Relaxed surfaces of AlSiS (R-3m)

Miller indices refer to the conventional cell with roughly a = 3.7 Å, c = 32.2 Å. A slab's termination, or an adsorbate's site, needn't be the most stable one. Unless it was free, the lattice is the bulk crystal's, which may come from another functional.

A (0001) slab (2 Al, 2 S and 2 Si atoms), relaxed in r2SCAN+D4:
6
Lattice="3.6952 0 0 -1.8476 3.2002 0 0 0 21.5411" pbc="T T F"
S 0 0 6.958
Al 1.848 1.067 7.92
Si 1.848 1.067 10.344
Si 0 2.133 11.197
Al 0 2.133 13.621
S 0 0 14.583
